Relaxed structures from a DFT study of an O vacancy in amorphous In-Ga-Zn oxide (In:Ga:Zn = 4:1:1)

They can include metastable forms and reference structures, such as a clean host or a free molecule. Learned potentials proposed many of the starting structures, and made any amorphous part.

A periodic cell (Ga12In48O101Zn12), relaxed in r2SCAN:
173
Lattice="13.0452 0 0 0 13.0452 0 0 0 13.0452" pbc="T T T"
O 3.33 8.369 0.16
O 9.596 2.452 0.349
O 9.879 5.443 0.321
Ga 2.487 12.698 0.274
O 5.418 5.976 0.426
O 0.881 9.679 0.443
O 0.346 6.888 0.544
O 7.657 8.005 0.522
In 12.649 11.512 0.491
O 7.031 3.426 0.613
O 12.359 4.313 0.584
O 6.064 9.953 0.764
O 8.557 11.152 0.755
In 6.601 12.107 0.784
O 2.544 1.411 0.896
O 10.94 8.26 1.001
Zn 10.638 0.992 1.299
In 4.114 10.107 1.313
O 12.616 1.663 1.435
O 2.295 4.443 1.414
In 4.372 4.401 1.445
In 11.515 6.23 1.504
In 8.794 4.131 1.597
O 7.514 0.784 1.718
O 4.611 12.182 1.679
Zn 6.516 6.845 1.824
In 1.622 8.073 1.816
O 1.511 12.147 1.855
In 7.996 9.586 1.992
Ga 12.382 3.371 2.231
Ga 6.49 2.1 2.542
O 11.941 11.129 2.451
O 4.773 2.712 2.599
In 1.354 1.084 2.664
O 10.613 3.663 2.667
O 7.938 5.731 2.7
In 11.342 9.09 2.945
O 2.962 9.498 2.863
O 12.891 5.293 2.987
Zn 0.954 10.745 3.045
O 10.12 0.696 3.143
Ga 1.663 4.87 3.111
O 2.444 6.622 3.057
O 5.267 5.507 3.161
O 6.89 8.239 3.23
O 7.036 11.216 3.203
O 7.745 3.256 3.36
O 10.762 6.922 3.39
O 0.333 8.853 3.355
O 0.739 2.972 3.463
O 9.351 9.267 3.597
In 4.565 12.744 3.602
In 8.226 12.898 3.719
O 6.188 0.88 4.055
Ga 6.746 4.773 4.093
In 8.753 7.109 4.081
In 11.391 12.298 4.179
O 0.133 0.298 4.28
O 3.002 0.923 4.261
In 9.742 2.813 4.337
In 3.921 6.409 4.498
In 6.194 9.711 4.537
Zn 3.917 2.841 4.563
O 2.763 4.475 4.571
Ga 3.133 9.597 4.73
In 11.926 5.783 4.784
O 4.466 11.006 4.794
O 1.645 10.901 4.958
O 4.652 8.323 5.138
O 11.594 10.259 5.06
Zn 13.028 2.406 5.229
O 9.523 12.021 5.231
O 8.459 1.425 5.318
O 5.786 3.57 5.316
O 10.196 4.707 5.313
O 7.205 6.101 5.317
O 11.166 2.105 5.701
In 0.288 9.251 5.696
In 9.591 9.941 5.684
In 1.681 12.898 5.657
O 2.196 8.386 5.796
O 12.23 7.484 5.931
In 6.558 1.645 6.047
O 0.025 4.414 6.082
O 9.2 7.818 6.059
O 7.478 10.039 6.136
O 6.12 12.665 6.573
O 0.943 1.511 6.691
O 3.542 2.94 6.733
In 2.034 4.434 6.707
O 3.844 5.825 6.67
Zn 4.493 11.731 6.697
In 9.793 0.815 6.849
In 10.988 3.853 7.106
In 7.483 7.074 7.128
O 11.621 12.863 7.23
In 5.246 4.263 7.298
In 3.74 7.918 7.267
Ga 7.332 11.478 7.273
In 10.832 7.532 7.432
O 2.946 12.69 7.375
O 4.064 10.056 7.59
O 9.332 2.701 7.788
O 0.217 10.278 7.805
O 6.444 2.583 7.899
O 10.193 9.577 7.929
O 8.591 12.6 7.987
Ga 12.766 1.063 8.115
Zn 2.861 1.639 8.051
O 10.224 5.613 8.088
O 6.923 5.308 8.348
O 5.677 7.729 8.255
O 12.108 2.757 8.493
In 2.444 10.883 8.648
In 11.378 11.276 8.608
O 12.43 7.21 8.836
O 2.3 7.958 8.758
O 1.895 4.564 8.901
O 7.141 10.479 8.9
O 8.247 7.715 9.005
Zn 0.439 8.842 8.997
In 8.372 3.894 9.144
Zn 5.387 9.498 9.242
O 1.302 1.409 9.267
O 4.148 2.627 9.42
Ga 8.76 9.458 9.436
Ga 5.835 1.942 9.54
O 5.93 0.131 9.646
In 1.295 6.444 9.783
Ga 6.581 6.763 9.8
O 12.213 12.86 9.774
In 0.358 3.231 10.03
In 11.099 5.913 9.972
O 9.687 11.085 10.015
In 7.854 12.34 10.008
O 3.882 10.339 10.27
In 1.301 12.705 10.412
O 9.934 4.253 10.518
O 5.09 5.611 10.499
O 7.057 2.909 10.648
In 3.394 4.104 10.642
O 12.887 5.176 10.84
O 0.831 8.44 10.888
O 5.826 8.27 11.012
In 4.795 12.123 11.148
Zn 11.039 0.596 11.212
O 7.686 5.974 11.153
O 8.966 0.499 11.267
O 10.836 7.397 11.331
O 8.581 9.195 11.378
O 3.229 0.389 11.504
O 12.126 2.209 11.496
O 2.57 5.964 11.472
O 6.668 11.225 11.609
O 1.674 3.253 11.709
In 2.294 9.607 11.777
In 6.37 4.561 11.978
In 4.358 7.024 11.985
O 11.746 10.377 11.961
Ga 6.867 9.354 12.172
In 9.807 11.009 12.169
In 10.848 3.69 12.264
In 9.054 7.162 12.304
O 4.485 3.578 12.441
In 12.34 8.451 12.406
O 0.791 12.857 12.409
O 5.866 0.673 12.549
In 7.774 1.7 12.528
Zn 4.14 1.716 12.723
O 3.327 11.15 12.732
Zn 0.649 1.846 12.785
In 1.123 5.06 12.785
O 10.955 12.716 12.975

A periodic cell (Ga12In48O101Zn12), relaxed in HSE06:
173
Lattice="13.0452 0 0 0 13.0452 0 0 0 13.0452" pbc="T T T"
O 3.344 8.369 0.149
O 9.596 2.452 0.337
O 9.878 5.443 0.34
Ga 2.458 12.696 0.255
O 5.417 5.97 0.432
O 0.885 9.671 0.442
O 7.684 8.007 0.522
In 12.639 11.499 0.486
O 7.064 3.443 0.574
O 12.356 4.319 0.582
O 0.363 6.879 0.553
O 8.543 11.124 0.728
O 6.069 9.943 0.762
In 6.612 12.101 0.789
O 2.535 1.393 0.906
O 10.991 8.248 1.022
Zn 10.63 0.988 1.291
In 4.124 10.104 1.303
O 12.608 1.671 1.426
In 4.38 4.401 1.444
O 2.311 4.47 1.417
In 11.52 6.231 1.507
In 8.796 4.126 1.599
O 7.511 0.774 1.739
O 4.646 12.154 1.702
Zn 6.54 6.845 1.818
In 1.619 8.082 1.82
O 1.479 12.151 1.836
In 8.004 9.583 1.995
Ga 12.373 3.373 2.229
O 11.931 11.116 2.443
Ga 6.498 2.079 2.579
O 4.796 2.718 2.587
In 1.327 1.076 2.654
O 10.601 3.632 2.667
O 7.942 5.724 2.712
O 2.971 9.5 2.846
In 11.354 9.08 2.946
O 12.883 5.282 2.994
Zn 0.946 10.755 3.043
O 10.117 0.671 3.139
Ga 1.659 4.881 3.108
O 2.424 6.637 3.074
O 5.264 5.507 3.17
O 6.907 8.244 3.237
O 7.073 11.199 3.212
O 7.747 3.256 3.36
O 10.763 6.906 3.397
O 0.337 8.86 3.356
O 0.724 2.959 3.457
O 9.368 9.251 3.584
In 4.553 12.745 3.6
In 8.236 12.886 3.725
O 6.179 0.862 4.071
Ga 6.75 4.778 4.09
In 8.761 7.108 4.083
O 2.996 0.915 4.247
In 11.385 12.284 4.161
O 0.126 0.272 4.269
In 9.745 2.81 4.345
In 3.917 6.417 4.483
In 6.201 9.71 4.534
Zn 3.909 2.854 4.551
O 2.757 4.482 4.561
Ga 3.133 9.602 4.712
In 11.933 5.785 4.791
O 4.476 11.005 4.782
O 1.65 10.909 4.947
O 4.645 8.329 5.117
O 11.595 10.254 5.06
Zn 13.024 2.426 5.244
O 9.533 12.011 5.22
O 8.458 1.422 5.322
O 5.79 3.558 5.304
O 10.225 4.693 5.317
O 7.23 6.09 5.325
In 1.677 12.901 5.64
O 11.154 2.113 5.714
In 0.291 9.26 5.693
In 9.59 9.938 5.666
O 2.199 8.418 5.803
O 12.239 7.489 5.928
In 6.559 1.632 6.049
O 0.049 4.427 6.08
O 9.201 7.822 6.062
O 7.486 10.062 6.118
O 3.852 5.838 6.645
O 6.116 12.667 6.595
O 0.925 1.484 6.687
O 3.53 2.972 6.745
In 2.043 4.463 6.711
Zn 4.489 11.723 6.684
In 9.78 0.835 6.866
In 10.976 3.86 7.116
In 7.496 7.057 7.135
In 5.255 4.273 7.258
In 3.737 7.927 7.26
Ga 7.339 11.484 7.271
O 2.945 12.696 7.349
O 11.585 12.882 7.261
In 10.85 7.548 7.426
O 4.053 10.059 7.605
O 9.32 2.723 7.806
O 0.207 10.281 7.813
O 6.397 2.579 7.877
O 10.192 9.579 7.934
O 8.581 12.617 7.99
Ga 12.754 1.071 8.114
Zn 2.849 1.649 8.052
O 10.258 5.635 8.088
O 5.671 7.723 8.246
O 6.923 5.299 8.343
O 12.113 2.773 8.485
In 11.376 11.277 8.604
O 2.301 7.92 8.745
In 2.462 10.925 8.655
O 12.43 7.225 8.845
O 1.897 4.57 8.903
O 7.145 10.486 8.893
O 8.225 7.722 9
Zn 0.471 8.834 8.986
In 8.375 3.909 9.17
Zn 5.385 9.498 9.245
O 1.282 1.415 9.268
Ga 8.751 9.462 9.429
Ga 5.826 1.949 9.531
O 4.129 2.604 9.455
O 5.938 0.144 9.676
In 1.305 6.439 9.791
Ga 6.568 6.769 9.798
O 12.209 12.847 9.777
In 0.351 3.24 10.029
In 11.118 5.93 9.97
O 9.682 11.088 10.019
In 7.851 12.344 10.011
O 3.881 10.355 10.281
In 1.283 12.71 10.401
O 9.938 4.289 10.526
O 5.086 5.61 10.51
O 7.05 2.923 10.629
In 3.39 4.095 10.653
O 12.898 5.183 10.826
O 0.851 8.451 10.893
O 5.823 8.262 11.023
O 7.673 5.974 11.149
Zn 11.03 0.597 11.212
In 4.797 12.126 11.156
O 8.946 0.521 11.254
O 10.843 7.369 11.366
O 8.58 9.186 11.366
O 3.231 0.374 11.524
O 12.107 2.227 11.485
O 2.576 5.953 11.476
O 6.658 11.221 11.603
O 1.658 3.262 11.708
In 2.303 9.605 11.79
In 6.362 4.56 11.97
In 4.362 7.013 11.994
O 11.734 10.35 11.991
Ga 6.874 9.357 12.17
In 9.809 10.987 12.163
In 10.839 3.7 12.268
In 9.044 7.141 12.289
O 4.485 3.574 12.448
In 12.357 8.437 12.411
O 0.773 12.85 12.39
In 7.77 1.707 12.523
O 5.884 0.667 12.571
Zn 4.146 1.705 12.743
O 3.316 11.148 12.749
Zn 0.626 1.844 12.774
In 1.126 5.059 12.79
O 10.946 12.698 12.967

A periodic cell (Ga12In48O101Zn12), relaxed in r2SCAN:
173
Lattice="13.0452 0 0 0 13.0452 0 0 0 13.0452" pbc="T T T"
O 3.362 8.483 0.168
Ga 2.392 12.737 0.245
O 9.584 2.453 0.33
O 9.876 5.439 0.339
O 5.387 6.005 0.433
O 7.62 8.05 0.515
O 0.898 9.717 0.485
In 12.619 11.51 0.491
O 7.014 3.454 0.577
O 12.376 4.297 0.561
O 0.351 6.875 0.614
In 6.752 12.096 0.725
O 6.062 10.065 0.767
O 8.642 11.104 0.767
O 2.572 1.406 0.904
O 10.915 8.239 1.036
Zn 10.614 0.982 1.277
O 12.602 1.658 1.436
In 4.377 4.389 1.423
O 2.295 4.451 1.387
In 4.124 10.169 1.407
In 11.504 6.202 1.532
In 8.768 4.116 1.592
O 7.521 0.789 1.694
Zn 6.496 6.828 1.849
In 1.65 8.057 1.837
O 1.489 12.139 1.849
In 8.01 9.566 2.02
Ga 12.377 3.366 2.229
O 11.921 11.102 2.448
Ga 6.442 2.031 2.585
O 4.75 2.695 2.576
In 1.363 1.064 2.676
O 10.601 3.654 2.65
O 7.938 5.72 2.694
O 2.967 9.423 2.894
O 12.884 5.249 2.988
In 11.343 9.059 2.986
Zn 0.926 10.703 3.02
O 10.101 0.679 3.122
Ga 1.668 4.841 3.101
O 2.436 6.592 3.096
O 5.284 5.468 3.152
O 6.87 8.229 3.236
O 7.058 11.188 3.179
O 7.71 3.223 3.347
In 4.516 12.56 3.266
O 0.75 2.948 3.449
O 10.766 6.898 3.414
O 0.331 8.813 3.36
O 9.346 9.228 3.619
In 8.209 12.878 3.722
O 6.114 0.768 4.014
Ga 6.731 4.72 4.119
In 8.752 7.071 4.098
O 3.016 0.817 4.223
In 11.375 12.279 4.168
O 0.11 0.279 4.265
In 9.725 2.795 4.317
Zn 3.883 2.738 4.538
In 3.945 6.329 4.501
O 2.772 4.426 4.561
In 6.164 9.69 4.553
In 11.932 5.756 4.788
Ga 3.13 9.552 4.757
O 4.444 10.961 4.809
O 1.601 10.835 4.924
O 4.649 8.236 5.143
O 11.584 10.225 5.069
Zn 13.022 2.362 5.204
O 9.521 12.017 5.221
O 8.415 1.418 5.294
O 5.738 3.529 5.333
O 10.184 4.691 5.298
O 7.234 6.047 5.322
In 1.674 12.801 5.603
O 11.154 2.095 5.677
In 9.567 9.938 5.689
In 0.28 9.23 5.764
O 12.271 7.435 5.95
O 2.216 8.432 5.924
In 6.483 1.585 5.993
O 0.038 4.369 6.052
O 9.208 7.802 6.072
O 7.468 10.065 6.12
O 0.928 1.416 6.655
O 3.487 2.83 6.679
In 2.045 4.42 6.689
O 3.867 5.751 6.694
Zn 4.417 11.721 6.672
O 6.044 12.666 6.657
In 9.754 0.815 6.818
In 10.999 3.856 7.082
In 7.548 6.974 7.158
O 11.592 12.877 7.183
In 3.859 7.843 7.266
Ga 7.286 11.475 7.277
In 5.205 4.143 7.407
In 10.861 7.571 7.432
O 2.779 12.461 7.449
O 4.279 9.982 7.561
Zn 2.712 1.503 7.822
O 9.401 2.676 7.819
O 0.177 10.208 7.839
O 6.552 2.517 7.858
O 10.184 9.609 7.914
O 8.572 12.595 7.963
Ga 12.726 1.075 8.089
O 10.305 5.633 8.069
O 5.767 7.685 8.269
O 12.165 2.797 8.449
O 6.962 5.26 8.392
In 2.499 10.41 8.566
In 11.374 11.323 8.565
O 2.469 8.146 8.826
O 1.884 4.693 8.866
O 12.397 7.385 8.913
O 7.181 10.489 8.916
O 8.321 7.703 9.018
In 8.405 3.86 9.147
O 1.344 1.482 9.205
O 4.352 3 9.258
Zn 5.45 9.503 9.254
Zn 0.119 9.127 9.434
Ga 8.788 9.468 9.419
Ga 5.878 2 9.509
O 5.938 0.207 9.716
In 1.313 6.61 9.738
O 12.211 12.962 9.711
Ga 6.626 6.777 9.822
In 0.374 3.321 9.99
In 11.108 5.966 9.978
O 9.725 11.121 10.005
In 7.875 12.369 9.988
O 1.323 10.891 10.235
O 3.976 10.403 10.275
O 9.957 4.286 10.502
O 5.111 5.701 10.531
In 1.243 12.928 10.465
In 3.403 4.208 10.619
O 7.077 2.934 10.666
O 12.917 5.24 10.81
O 0.87 8.311 11.031
O 5.863 8.318 11.017
O 8.941 0.575 11.237
Zn 10.998 0.649 11.191
O 7.711 6.009 11.193
In 4.803 12.153 11.159
O 3.171 0.416 11.414
O 10.854 7.394 11.394
O 8.613 9.211 11.369
O 12.126 2.248 11.451
O 2.583 6.018 11.46
O 6.744 11.277 11.618
O 1.683 3.275 11.674
In 2.276 9.744 11.794
O 11.777 10.333 11.948
In 6.362 4.61 11.969
In 4.357 7.11 11.995
In 9.84 10.959 12.142
Ga 6.895 9.388 12.172
In 10.834 3.712 12.259
In 9.065 7.184 12.348
O 4.481 3.587 12.4
In 7.732 1.741 12.511
In 12.363 8.423 12.495
O 0.721 12.933 12.452
O 5.779 0.628 12.643
Zn 4.083 1.743 12.688
Zn 0.585 1.938 12.796
In 1.125 5.101 12.751
O 3.441 11.292 12.848
O 10.936 12.711 12.928

A periodic cell (Ga12In48O101Zn12), relaxed in HSE06:
173
Lattice="13.0452 0 0 0 13.0452 0 0 0 13.0452" pbc="T T T"
O 3.367 8.492 0.138
Ga 2.381 12.732 0.25
O 9.588 2.459 0.324
O 9.881 5.442 0.36
O 5.388 6.003 0.446
O 7.646 8.062 0.513
O 0.898 9.711 0.477
In 12.609 11.505 0.492
O 7.049 3.469 0.551
O 12.377 4.302 0.568
O 0.364 6.87 0.609
O 8.625 11.082 0.74
In 6.758 12.096 0.721
O 6.061 10.073 0.762
O 2.569 1.389 0.922
O 10.96 8.223 1.048
Zn 10.607 0.985 1.278
O 12.599 1.667 1.435
In 4.382 4.395 1.429
O 2.306 4.465 1.392
In 4.123 10.168 1.382
In 11.515 6.206 1.534
In 8.773 4.118 1.601
O 7.513 0.782 1.703
In 1.64 8.06 1.836
O 1.456 12.141 1.839
Zn 6.514 6.83 1.851
In 8.013 9.57 2.023
Ga 12.369 3.366 2.235
O 11.908 11.086 2.442
Ga 6.45 2.021 2.608
O 4.771 2.705 2.567
In 1.336 1.056 2.676
O 10.589 3.621 2.659
O 7.938 5.714 2.706
O 2.974 9.418 2.865
O 12.878 5.241 2.997
In 11.347 9.046 2.984
Zn 0.91 10.702 3.015
O 10.091 0.651 3.122
Ga 1.663 4.849 3.098
O 2.426 6.599 3.094
O 5.276 5.468 3.169
O 6.878 8.238 3.238
O 7.083 11.178 3.184
O 0.327 8.81 3.349
In 4.502 12.566 3.252
O 7.709 3.226 3.356
O 10.764 6.879 3.417
O 0.732 2.934 3.455
O 9.355 9.206 3.607
In 8.213 12.868 3.73
O 6.111 0.758 4.021
Ga 6.722 4.719 4.127
In 8.757 7.065 4.102
O 2.996 0.807 4.218
In 11.358 12.258 4.152
O 0.093 0.247 4.257
In 9.726 2.797 4.335
Zn 3.869 2.75 4.537
In 3.928 6.334 4.494
In 6.164 9.689 4.546
O 2.759 4.437 4.558
Ga 3.126 9.542 4.73
In 11.937 5.756 4.795
O 4.444 10.947 4.782
O 1.599 10.823 4.91
O 4.64 8.232 5.126
O 11.579 10.211 5.063
Zn 13.015 2.365 5.225
O 9.521 11.998 5.21
O 8.419 1.414 5.301
O 5.725 3.517 5.337
O 10.213 4.679 5.311
O 7.258 6.033 5.329
In 1.657 12.78 5.582
O 11.141 2.102 5.696
In 9.564 9.926 5.674
In 0.278 9.231 5.76
O 12.26 7.441 5.945
O 2.21 8.431 5.901
In 6.485 1.577 5.988
O 0.053 4.378 6.061
O 9.197 7.801 6.078
O 7.469 10.082 6.101
Zn 4.421 11.707 6.638
O 0.895 1.36 6.659
O 3.45 2.847 6.696
In 2.046 4.448 6.699
O 3.86 5.758 6.688
O 6.04 12.665 6.659
In 9.737 0.844 6.847
In 11.001 3.861 7.099
In 7.537 6.963 7.163
O 11.54 12.893 7.228
In 3.838 7.852 7.255
Ga 7.293 11.483 7.268
In 5.191 4.132 7.407
In 10.863 7.568 7.429
O 2.78 12.445 7.414
O 4.278 9.973 7.548
Zn 2.664 1.479 7.782
O 6.528 2.511 7.832
O 9.399 2.705 7.846
O 0.144 10.223 7.823
O 10.18 9.595 7.924
O 8.548 12.621 7.967
Ga 12.706 1.067 8.112
O 10.321 5.641 8.084
O 5.743 7.673 8.262
O 6.965 5.258 8.398
O 12.181 2.804 8.451
In 2.554 10.445 8.586
In 11.374 11.314 8.567
O 2.425 8.166 8.798
O 1.889 4.706 8.874
O 12.414 7.353 8.895
O 7.191 10.499 8.904
O 8.28 7.714 9.011
O 1.341 1.477 9.211
In 8.428 3.904 9.173
Zn 5.469 9.498 9.247
O 4.398 3.065 9.272
Zn 0.195 9.078 9.352
Ga 8.784 9.471 9.411
Ga 5.899 2.025 9.503
O 5.948 0.237 9.743
O 12.225 12.95 9.719
In 1.329 6.6 9.756
Ga 6.622 6.786 9.826
In 0.383 3.324 9.992
In 11.142 5.973 9.983
O 9.726 11.128 10.001
In 7.871 12.374 9.988
O 1.366 10.908 10.222
O 4.009 10.428 10.261
O 9.975 4.317 10.521
In 1.247 12.933 10.474
In 3.413 4.213 10.639
O 5.117 5.714 10.558
O 7.1 2.953 10.658
O 12.935 5.239 10.811
O 0.869 8.321 11.017
O 5.87 8.319 11.028
O 8.928 0.574 11.241
Zn 11.001 0.65 11.198
O 7.708 6.012 11.197
In 4.81 12.167 11.161
O 3.174 0.411 11.428
O 12.121 2.264 11.448
O 10.857 7.377 11.409
O 8.619 9.213 11.356
O 2.595 6.016 11.468
O 6.74 11.281 11.61
O 1.685 3.285 11.672
In 2.259 9.748 11.797
In 6.365 4.613 11.969
In 4.372 7.111 12.009
O 11.759 10.323 11.991
In 9.837 10.96 12.133
Ga 6.909 9.399 12.171
In 10.835 3.719 12.271
In 9.063 7.172 12.339
O 4.49 3.585 12.412
O 0.716 12.928 12.448
In 7.738 1.75 12.506
In 12.368 8.418 12.486
O 5.796 0.626 12.652
Zn 4.091 1.736 12.715
Zn 0.572 1.935 12.793
In 1.131 5.098 12.755
O 3.422 11.287 12.841
O 10.932 12.706 12.928
